Relaxed surfaces of Te3Cs2K6Rb6Si4F24 (I4mm)

Miller indices refer to the conventional cell with roughly a = 5.8 Å, c = 59.8 Å. A slab's termination, or an adsorbate's site, needn't be the most stable one. Unless it was free, the lattice is the bulk crystal's, which may come from another functional.

A (107) slab (6 Cs, 72 F, 18 K, 18 Rb, 12 Si and 9 Te atoms), relaxed in r2SCAN with the first 45 atoms held:
135
Lattice="5.8181 0 0 -2.9091 36.0392 0 0 0 29.8666" pbc="T T F"
Cs 2.909 6.619 12.99
K 2.909 2.385 13.616
K 0 18.012 13.741
Rb 2.909 23.044 13.661
Rb 0 28.224 13.683
Rb 2.909 33.404 13.705
K 2.909 13.039 13.861
F 2.909 18.226 13.887
F 1.709 20.305 13.857
F 4.109 20.305 13.857
F 0 23.409 13.911
F -1.199 25.491 13.884
F 1.199 25.491 13.884
F 2.909 28.59 13.933
F -1.711 30.671 13.906
F 1.711 30.671 13.906
F -1.198 35.858 13.933
F 1.198 35.858 13.933
F 0 33.777 13.96
Te 0 4.026 14.74
Si 2.909 19.621 14.843
Si 0 24.813 14.872
Si 2.909 29.994 14.895
Si 0 35.184 14.923
Te 0 14.694 14.994
Te 2.909 9.744 15.13
F 1.709 18.949 15.837
F 4.109 18.949 15.837
F 2.909 21.028 15.806
F 0 26.217 15.834
F 2.909 0.551 15.886
F -1.199 24.136 15.862
F 1.199 24.136 15.862
F -1.711 29.317 15.884
F 1.711 29.317 15.884
F 2.909 31.398 15.856
F -1.198 34.505 15.909
F 1.198 34.505 15.909
K 0 0.741 16.016
K 2.909 16.368 16.141
Rb 0 21.4 16.061
Rb 2.909 26.58 16.083
Rb 0 31.761 16.105
K 0 11.395 16.261
Cs 0 7.145 16.876
Cs 2.909 9.706 8.793
Rb 0 0.68 8.915
K 2.909 5.585 8.898
Rb 2.909 26.378 8.887
Rb 0 31.574 8.888
F -1.207 28.848 9.044
F 1.207 28.848 9.044
F 2.909 1.023 9.135
F 1.704 3.116 9.129
F 4.114 3.116 9.129
K 0 21.291 9.112
F 2.909 21.511 9.13
F -1.698 23.606 9.062
F 1.698 23.606 9.062
F 0 26.752 9.055
F 2.909 31.929 9.065
F -1.703 34.024 9.065
F 1.703 34.024 9.065
K 2.909 16.203 9.232
Te 0 7.284 9.932
Si 2.909 22.937 10.03
Si 0 28.156 10.003
Si 2.909 33.325 10.021
Si 2.909 2.419 10.089
Te 0 17.969 10.192
Te 2.909 12.906 10.491
F 2.909 24.356 10.988
F -1.198 27.47 11.004
F 1.198 27.47 11.004
F 0 29.55 10.993
F -1.711 32.637 11.018
F 1.711 32.637 11.018
F 2.909 34.716 11.017
F 1.711 1.742 11.086
F 4.107 1.742 11.086
F 2.909 3.826 11.078
F -1.71 22.277 11.054
F 1.71 22.277 11.054
K 0 3.978 11.241
Rb 0 24.737 11.256
Rb 2.909 29.903 11.27
Rb 0 35.038 11.309
K 0 14.613 11.379
K 2.909 19.664 11.351
Cs 0 10.47 12.213
Cs 2.909 3.286 17.694
K 0 14.769 18.505
Rb 2.909 19.75 18.465
Rb 0 24.898 18.503
Rb 2.909 30.076 18.52
K 0 35.167 18.488
K 2.909 9.778 18.621
F 2.909 14.948 18.676
F 1.709 17.025 18.685
F 4.109 17.025 18.685
F 0 20.083 18.746
F -1.198 22.163 18.744
F 1.198 22.163 18.744
F -1.199 32.532 18.71
F 1.199 32.532 18.71
F 2.909 25.255 18.769
F -1.711 27.336 18.76
F 1.711 27.336 18.76
F 0 30.453 18.781
Te 0 0.856 19.383
Si 2.909 16.331 19.675
Si 0 21.474 19.742
Si 0 31.875 19.737
Te 0 11.418 19.785
Si 2.909 26.65 19.761
Te 2.909 6.51 19.974
F 1.701 15.627 20.63
F 4.117 15.627 20.63
F 2.909 17.719 20.642
F 0 33.306 20.632
K 2.909 33.585 20.599
F -1.207 20.776 20.698
F 1.207 20.776 20.698
F 0 22.871 20.697
F -1.702 25.957 20.719
F 1.702 25.957 20.719
F 2.909 28.054 20.709
F -1.211 31.21 20.706
F 1.211 31.21 20.706
K 2.909 13.11 20.764
Rb 0 18.066 20.851
Rb 2.909 23.224 20.873
Rb 0 28.432 20.878
Cs 0 4.079 21.08
K 0 8.235 21.058

A (100) slab (8 Cs, 96 F, 24 K, 24 Rb, 16 Si and 12 Te atoms), relaxed in r2SCAN with the first 74 atoms held:
180
Lattice="5.8181 0 0 0 59.4694 0 0 0 27.507" pbc="T T F"
K 0 2.006 12.299
Te 2.909 4.012 12.299
K 0 6.042 12.299
Rb 0 10.148 12.299
F 2.909 10.591 12.299
Si 2.909 12.293 12.299
F 2.909 13.995 12.299
Rb 0 14.435 12.299
Rb 0 18.721 12.299
F 2.909 19.173 12.299
Si 2.909 20.878 12.299
F 2.909 22.583 12.299
K 0 22.813 12.299
Cs 2.909 25.953 12.299
Te 2.909 29.74 12.299
K 0 31.741 12.299
K 0 35.776 12.299
F 2.909 36.036 12.299
Si 2.909 37.727 12.299
F 2.909 39.432 12.299
Rb 0 39.883 12.299
Rb 0 44.169 12.299
F 2.909 44.613 12.299
Si 2.909 46.315 12.299
F 2.909 48.016 12.299
Rb 0 48.456 12.299
K 0 52.547 12.299
Te 2.909 54.536 12.299
Cs 2.909 58.317 12.299
F 1.711 12.293 13.497
F 4.108 12.293 13.497
F 1.711 20.875 13.497
F 4.107 20.875 13.497
F 1.709 37.734 13.499
F 4.109 37.734 13.499
F 1.711 46.315 13.497
F 4.108 46.315 13.497
F 1.2 8 14.008
F 4.618 8 14.008
F 1.199 16.58 14.01
F 4.62 16.58 14.01
F 1.199 42.028 14.01
F 4.62 42.028 14.01
F 1.198 50.61 14.01
F 4.621 50.61 14.01
Te 0 0.005 15.208
K 2.909 2.006 15.208
K 2.909 6.042 15.208
F 0 6.301 15.208
Si 0 7.992 15.208
F 0 9.697 15.208
Rb 2.909 10.148 15.208
Rb 2.909 14.435 15.208
F 0 14.878 15.208
Si 0 16.58 15.208
F 0 18.282 15.208
Rb 2.909 18.721 15.208
K 2.909 22.813 15.208
Te 0 24.802 15.208
Cs 0 28.582 15.208
K 2.909 31.741 15.208
Te 0 33.747 15.208
K 2.909 35.776 15.208
Rb 2.909 39.883 15.208
F 0 40.326 15.208
Si 0 42.027 15.208
F 0 43.73 15.208
Rb 2.909 44.169 15.208
Rb 2.909 48.456 15.208
F 0 48.908 15.208
Si 0 50.612 15.208
F 0 52.317 15.208
K 2.909 52.547 15.208
Cs 0 55.688 15.208
F 1.221 42.026 8.243
F 4.598 42.026 8.243
F 1.226 7.954 8.302
F 4.592 7.954 8.302
F 1.221 16.59 8.251
F 4.597 16.59 8.251
F 1.223 50.675 8.277
F 4.595 50.675 8.277
K 2.909 1.518 9.261
Si 0 7.985 9.441
F 0 9.692 9.438
Rb 2.909 10.017 9.404
Rb 2.909 14.586 9.411
F 0 14.885 9.442
Si 0 16.591 9.396
F 0 18.293 9.445
Rb 2.909 18.628 9.396
K 2.909 23.227 9.4
Rb 2.909 40.011 9.395
F 0 40.32 9.435
Si 0 42.024 9.388
F 0 43.729 9.437
Rb 2.909 44.028 9.415
Rb 2.909 48.573 9.406
F 0 48.929 9.405
Si 0 50.63 9.414
K 2.909 6.171 9.546
K 2.909 31.879 9.496
Te 0 33.71 9.462
F 0 52.342 9.526
F 0 6.294 9.55
K 2.909 35.614 9.556
K 2.909 52.384 9.554
Te 0 24.941 9.763
Te 0 59.311 9.769
Cs 0 28.508 9.927
Cs 0 55.734 9.911
F 1.197 16.588 10.634
F 4.621 16.588 10.634
F 1.197 42.023 10.626
F 4.621 42.023 10.626
F 1.198 8.03 10.683
F 4.62 8.03 10.683
F 1.194 50.591 10.653
F 4.624 50.591 10.653
F 1.716 12.293 11.089
F 4.102 12.293 11.089
F 1.715 20.877 11.095
F 4.103 20.877 11.095
F 1.715 37.727 11.085
F 4.103 37.727 11.085
F 1.717 46.317 11.085
F 4.102 46.317 11.085
F 1.194 7.992 16.422
F 4.624 7.992 16.422
F 1.192 16.583 16.422
F 4.626 16.583 16.422
F 1.193 42.027 16.418
F 4.625 42.027 16.418
F 1.194 50.611 16.412
F 4.624 50.611 16.412
F 1.711 37.764 16.824
F 4.107 37.764 16.824
F 1.712 12.289 16.881
F 4.106 12.289 16.881
F 1.715 20.856 16.854
F 4.103 20.856 16.854
F 1.712 46.323 16.873
F 4.106 46.323 16.873
Cs 2.909 25.999 17.596
Cs 2.909 58.243 17.58
Te 2.909 29.576 17.738
Te 2.909 54.676 17.744
K 0 2.144 18.011
Te 2.909 3.975 18.045
K 0 5.879 17.951
K 0 22.649 17.953
F 2.909 22.607 17.981
K 0 35.906 17.961
F 2.909 36.029 17.957
Rb 0 10.276 18.112
F 2.909 10.586 18.072
Si 2.909 12.289 18.119
F 2.909 13.994 18.07
Rb 0 14.293 18.092
Rb 0 18.839 18.101
F 2.909 19.194 18.102
Si 2.909 20.896 18.093
Si 2.909 37.72 18.066
F 2.909 39.426 18.069
Rb 0 39.752 18.103
Rb 0 44.321 18.096
F 2.909 44.62 18.065
Si 2.909 46.325 18.111
F 2.909 48.027 18.062
Rb 0 48.363 18.111
K 0 52.961 18.107
K 0 31.253 18.246
F 1.686 20.941 19.23
F 4.132 20.941 19.23
F 1.683 37.689 19.205
F 4.135 37.689 19.205
F 1.688 12.291 19.264
F 4.13 12.291 19.264
F 1.688 46.325 19.256
F 4.13 46.325 19.256

A (105) slab (4 Cs, 48 F, 12 K, 12 Rb, 8 Si and 6 Te atoms), relaxed in r2SCAN with the first 36 atoms held:
90
Lattice="5.8181 0 0 -2.9091 33.1016 0 0 0 28.1427" pbc="T T F"
Si 0 2.066 12.13
K 2.909 28.512 12.113
F 2.909 8.736 12.155
Cs 2.909 22.035 12.183
Rb 0 9.132 12.348
F 1.711 6.681 12.484
F 4.108 6.681 12.484
F 0 3.598 12.88
Te 0 30.314 12.995
Rb 2.909 4.003 13.078
F 1.2 1.546 13.211
F 4.618 1.546 13.211
K 2.909 17.936 13.416
Te 2.909 25.436 13.847
K 2.909 32.137 13.886
F 1.711 15.443 14.102
F 4.107 15.443 14.102
Rb 0 12.982 14.232
Te 0 19.722 14.29
F 2.909 13.388 14.43
K 0 27.234 14.726
F 1.199 10.307 14.827
F 4.62 10.307 14.827
Rb 2.909 7.853 14.961
F 0 8.252 15.156
Si 2.909 14.919 15.179
F 1.711 5.178 15.557
F 4.108 5.178 15.557
Rb 0 2.725 15.691
F 2.909 3.123 15.886
Si 0 9.78 15.904
F 2.909 16.451 15.929
K 0 16.657 16.03
Cs 0 23.119 15.952
F 1.2 0.043 16.282
F 4.618 0.043 16.282
K 2.909 20.628 8.379
F 1.703 17.988 8.911
F 4.115 17.988 8.911
Rb 0 15.559 8.992
F 2.909 15.911 9.175
Te 0 22.102 9.502
F 1.207 12.873 9.565
F 4.611 12.873 9.565
Rb 2.909 10.438 9.759
F 0 10.802 9.885
Si 2.909 17.426 9.94
F 1.702 7.746 10.336
F 4.116 7.746 10.336
Rb 0 5.315 10.516
Si 0 12.331 10.615
F 2.909 5.678 10.663
F 2.909 18.925 10.769
K 0 19.043 10.863
F 1.713 16.86 11.023
F 4.105 16.86 11.023
F 1.209 2.598 11.072
F 4.609 2.598 11.072
Cs 0 25.228 11.185
K 2.909 0.349 11.403
F 0 0.531 11.418
Si 2.909 7.208 11.39
F 0 13.855 11.389
Rb 2.909 14.23 11.599
F 1.198 11.8 11.707
F 4.62 11.8 11.707
F 1.701 14.39 16.242
F 4.118 14.39 16.242
K 0 30.882 16.502
F 0 11.313 16.638
F 2.909 31.098 16.616
Si 2.909 4.651 16.651
Rb 2.909 11.658 16.797
Cs 2.909 19.94 16.936
F 1.205 9.245 16.966
F 4.613 9.245 16.966
K 2.909 26.141 17.281
F 2.909 6.18 17.38
Si 2.909 32.621 17.376
Rb 0 6.542 17.519
F 1.702 4.111 17.704
F 4.116 4.111 17.704
F 0 1.054 18.096
Te 0 27.818 18.213
Rb 2.909 1.419 18.269
F -1.701 32.092 18.433
F 1.701 32.092 18.433
Te 2.909 23.072 18.639
K 2.909 29.602 19.007
K 0 24.515 19.816

A (001) slab (2 Cs, 24 F, 6 K, 6 Rb, 4 Si and 3 Te atoms), relaxed in r2SCAN with the first 36 atoms held:
45
Lattice="5.8181 0 0 0 5.8181 0 0 0 43.4851" pbc="T T F"
Te 0 0 13.355
K 2.909 0 15.384
K 0 2.909 15.384
F 2.909 2.909 15.643
F 1.709 1.709 17.342
F 4.109 1.709 17.342
Si 2.909 2.909 17.334
F 1.709 4.109 17.342
F 4.109 4.109 17.342
F 2.909 2.909 19.04
Rb 2.909 0 19.491
Rb 0 2.909 19.491
F 0 0 19.934
Si 0 0 21.635
F 1.199 1.199 21.635
F 4.62 1.199 21.635
F 1.199 4.62 21.635
F 4.62 4.62 21.635
F 0 0 23.337
Rb 2.909 0 23.777
Rb 0 2.909 23.777
F 2.909 2.909 24.221
F 1.711 1.711 25.922
F 4.108 1.711 25.922
Si 2.909 2.909 25.922
F 1.711 4.108 25.922
F 4.108 4.108 25.922
F 2.909 2.909 27.624
Rb 2.909 0 28.063
Rb 0 2.909 28.063
F 0 0 28.515
Si 0 0 30.22
F 1.198 1.198 30.217
F 4.621 1.198 30.217
F 1.198 4.621 30.217
F 4.621 4.621 30.217
Cs 0 0 8.266
Te 2.909 2.909 9.332
K 2.909 0 11.362
K 0 2.909 11.362
F 0 0 31.929
K 2.909 0 32.15
K 0 2.909 32.15
Te 2.909 2.909 34.163
Cs 0 0 35.221

A (107) slab (10 Cs, 120 F, 30 K, 30 Rb, 20 Si and 15 Te atoms), relaxed in r2SCAN with the first 89 atoms held:
225
Lattice="5.8181 0 0 -2.9091 36.0392 0 0 0 39.4673" pbc="T T F"
Te 0 14.694 14.994
Te 2.909 9.744 15.13
F 1.709 18.949 15.837
F 4.109 18.949 15.837
F 2.909 21.028 15.806
F 0 26.217 15.834
F 2.909 0.551 15.886
F -1.199 24.136 15.862
F 1.199 24.136 15.862
F -1.711 29.317 15.884
F 1.711 29.317 15.884
F 2.909 31.398 15.856
F -1.198 34.505 15.909
F 1.198 34.505 15.909
K 0 0.741 16.016
K 2.909 16.368 16.141
Rb 0 21.4 16.061
Rb 2.909 26.58 16.083
Rb 0 31.761 16.105
K 0 11.395 16.261
Cs 0 7.145 16.876
Cs 2.909 3.332 17.791
K 0 35.136 18.416
K 0 14.724 18.541
Rb 2.909 19.756 18.461
Rb 0 24.937 18.483
Rb 2.909 30.117 18.505
K 2.909 9.751 18.661
F 2.909 14.938 18.687
F 1.709 17.018 18.657
F 4.109 17.018 18.657
F 0 20.122 18.712
F -1.199 22.203 18.684
F 1.199 22.203 18.684
F 2.909 25.303 18.734
F -1.711 27.384 18.706
F 1.711 27.384 18.706
F -1.198 32.57 18.734
F 1.198 32.57 18.734
F 0 30.49 18.76
Te 0 0.738 19.54
Si 2.909 16.334 19.643
Si 0 21.525 19.673
Si 2.909 26.707 19.695
Si 0 31.896 19.723
Te 0 11.406 19.794
Te 2.909 6.456 19.93
F 1.709 15.662 20.637
F 4.109 15.662 20.637
F 2.909 17.74 20.607
F 0 22.93 20.635
F -1.199 20.849 20.662
F 1.199 20.849 20.662
F -1.711 26.029 20.684
F 1.711 26.029 20.684
F 2.909 28.111 20.657
F -1.198 31.217 20.71
F 1.198 31.217 20.71
F 0 33.303 20.687
K 2.909 33.493 20.817
K 2.909 13.081 20.941
Rb 0 18.113 20.861
Rb 2.909 23.293 20.883
Rb 0 28.473 20.905
K 0 8.107 21.061
Cs 0 3.858 21.677
Cs 2.909 0.044 22.591
K 0 31.849 23.217
K 0 11.437 23.341
Rb 2.909 16.469 23.262
Rb 0 21.649 23.283
Rb 2.909 26.83 23.305
K 2.909 6.464 23.461
F 2.909 11.651 23.488
F 1.709 13.73 23.458
F 4.109 13.73 23.458
F 0 16.834 23.512
F -1.199 18.916 23.485
F 1.199 18.916 23.485
F 2.909 22.015 23.534
F -1.711 24.096 23.507
F 1.711 24.096 23.507
F -1.198 29.283 23.534
F 1.198 29.283 23.534
F 0 27.202 23.56
Te 2.909 33.49 24.341
Si 2.909 13.046 24.443
Si 0 18.238 24.473
Si 2.909 23.419 24.495
Rb 0 0.686 8.887
K 2.909 5.599 8.939
Cs 2.909 9.707 8.881
Rb 2.909 26.369 8.866
Rb 0 31.572 8.855
F 0 26.751 9.035
F -1.207 28.848 9.02
F 1.207 28.848 9.02
F 2.909 31.925 9.042
F -1.702 34.02 9.042
F 1.702 34.02 9.042
F 2.909 1.017 9.115
F 1.704 3.11 9.129
F 4.115 3.11 9.129
K 0 21.282 9.107
F 2.909 21.513 9.124
F -1.698 23.608 9.054
F 1.698 23.608 9.054
K 2.909 16.179 9.265
Te 0 7.272 9.976
Si 2.909 22.938 10.023
Si 0 28.156 9.978
Si 2.909 33.321 9.996
Si 2.909 2.406 10.08
Te 0 17.968 10.189
Te 2.909 12.91 10.574
F -1.71 22.282 11.047
F 1.71 22.282 11.047
F 2.909 24.361 10.979
F -1.198 27.474 10.982
F 1.198 27.474 10.982
F 0 29.554 10.967
F -1.711 32.632 10.995
F 1.711 32.632 10.995
F 2.909 34.712 10.994
F 1.711 1.717 11.071
F 4.107 1.717 11.071
F 2.909 3.799 11.086
K 0 3.972 11.243
Rb 0 24.734 11.25
Rb 2.909 29.9 11.251
Rb 0 35.036 11.288
K 0 14.602 11.41
K 2.909 19.659 11.351
Cs 0 10.47 12.263
Cs 2.909 6.554 13.111
K 2.909 2.351 13.593
Rb 0 28.224 13.636
K 0 18.001 13.726
Rb 2.909 23.047 13.65
Rb 2.909 33.396 13.657
F 2.909 18.225 13.888
F 1.709 20.305 13.857
F 4.109 20.305 13.857
F 0 23.417 13.907
F -1.199 25.497 13.884
F 1.199 25.497 13.884
F 2.909 28.595 13.927
F -1.711 30.675 13.905
F 1.711 30.675 13.905
F -1.197 35.857 13.932
F 1.197 35.857 13.932
K 2.909 13.078 13.981
F 0 33.776 13.957
Te 0 4.016 14.743
Si 2.909 19.621 14.843
Si 0 24.815 14.873
Si 2.909 29.993 14.895
Si 0 35.18 14.923
Si 0 28.605 24.528
Te 0 8.122 24.588
Te 2.909 3.174 24.701
F 1.709 12.371 25.437
F 4.109 12.371 25.437
F 2.909 14.449 25.411
F 0 19.637 25.441
F -1.199 17.557 25.463
F 1.199 17.557 25.463
F -1.711 22.738 25.485
F 1.711 22.738 25.485
F 2.909 24.819 25.459
F -1.197 27.93 25.511
F 1.197 27.93 25.511
F 0 30.021 25.477
K 2.909 30.176 25.537
Rb 0 14.833 25.711
Rb 2.909 20.008 25.736
Rb 0 25.183 25.733
K 0 4.849 25.836
K 2.909 9.815 25.761
Cs 0 0.629 26.364
Cs 0 32.76 27.251
K 0 8.204 28.114
Rb 2.909 13.184 28.081
Rb 0 18.329 28.119
Rb 2.909 23.506 28.13
K 0 28.606 28.08
K 2.909 3.216 28.193
F 2.909 8.39 28.278
F 1.709 10.466 28.297
F 4.11 10.466 28.297
F -1.199 25.954 28.32
F 1.199 25.954 28.32
F 0 13.512 28.373
F -1.198 15.592 28.373
F 1.198 15.592 28.373
F 2.909 18.678 28.402
F 1.711 20.759 28.388
F 4.107 20.759 28.388
F 0 23.876 28.399
Te 2.909 30.32 28.933
Si 2.909 9.767 29.285
Te 0 4.866 29.361
Si 0 14.902 29.371
Si 2.909 20.076 29.392
Si 0 25.304 29.351
Te 0 35.997 29.527
F 1.701 9.059 30.235
F 4.117 9.059 30.235
F 0 26.738 30.238
K 2.909 27.034 30.192
F 2.909 11.152 30.256
F 1.207 14.203 30.325
F 4.611 14.203 30.325
F 0 16.299 30.326
F 1.702 19.384 30.349
F 4.116 19.384 30.349
F 2.909 21.481 30.336
F -1.211 24.641 30.321
F 1.211 24.641 30.321
K 2.909 6.535 30.362
Rb 0 11.493 30.478
Rb 2.909 16.655 30.509
Rb 0 21.87 30.504
K 0 1.662 30.605
Cs 2.909 33.558 30.603

A (001) slab (4 Cs, 48 F, 12 K, 12 Rb, 8 Si and 6 Te atoms), relaxed in r2SCAN with the first 50 atoms held:
90
Lattice="5.8181 0 0 0 5.8181 0 0 0 73.2198" pbc="T T F"
Si 0 0 21.635
F 1.199 1.199 21.635
F 4.62 1.199 21.635
F 1.199 4.62 21.635
F 4.62 4.62 21.635
F 0 0 23.337
Rb 2.909 0 23.777
Rb 0 2.909 23.777
F 2.909 2.909 24.221
F 1.711 1.711 25.922
F 4.108 1.711 25.922
Si 2.909 2.909 25.922
F 1.711 4.108 25.922
F 4.108 4.108 25.922
F 2.909 2.909 27.624
Rb 2.909 0 28.063
Rb 0 2.909 28.063
F 0 0 28.515
Si 0 0 30.22
F 1.198 1.198 30.217
F 4.621 1.198 30.217
F 1.198 4.621 30.217
F 4.621 4.621 30.217
F 0 0 31.925
K 2.909 0 32.155
K 0 2.909 32.155
Te 2.909 2.909 34.144
Cs 0 0 35.295
Cs 2.909 2.909 37.925
Te 0 0 39.082
K 2.909 0 41.083
K 0 2.909 41.083
Te 2.909 2.909 43.089
K 2.909 0 45.119
K 0 2.909 45.119
F 0 0 45.378
Si 0 0 47.069
F 1.2 1.2 47.076
F 4.618 1.2 47.076
F 1.2 4.618 47.076
F 4.618 4.618 47.076
F 0 0 48.774
Rb 2.909 0 49.225
Rb 0 2.909 49.225
F 2.909 2.909 49.668
F 1.711 1.711 51.37
F 4.108 1.711 51.37
Si 2.909 2.909 51.37
F 1.711 4.108 51.37
F 4.108 4.108 51.37
Cs 0 0 8.261
Te 2.909 2.909 9.327
K 2.909 0 11.361
K 0 2.909 11.361
Te 0 0 13.352
K 2.909 0 15.385
K 0 2.909 15.385
F 2.909 2.909 15.642
F 1.709 1.709 17.341
F 4.109 1.709 17.341
Si 2.909 2.909 17.334
F 1.709 4.109 17.341
F 4.109 4.109 17.341
F 2.909 2.909 19.038
Rb 2.909 0 19.491
Rb 0 2.909 19.491
F 0 0 19.933
F 2.909 2.909 53.071
Rb 2.909 0 53.513
Rb 0 2.909 53.513
F 0 0 53.956
Si 0 0 55.658
F 1.199 1.199 55.658
F 4.62 1.199 55.658
F 1.199 4.62 55.658
F 4.62 4.62 55.658
F 0 0 57.359
Rb 2.909 0 57.801
Rb 0 2.909 57.801
F 2.909 2.909 58.251
F 1.712 1.712 59.953
F 4.106 1.712 59.953
Si 2.909 2.909 59.956
F 1.712 4.106 59.953
F 4.106 4.106 59.953
F 2.909 2.909 61.664
K 2.909 0 61.886
K 0 2.909 61.886
Te 0 0 63.901
Cs 2.909 2.909 64.959
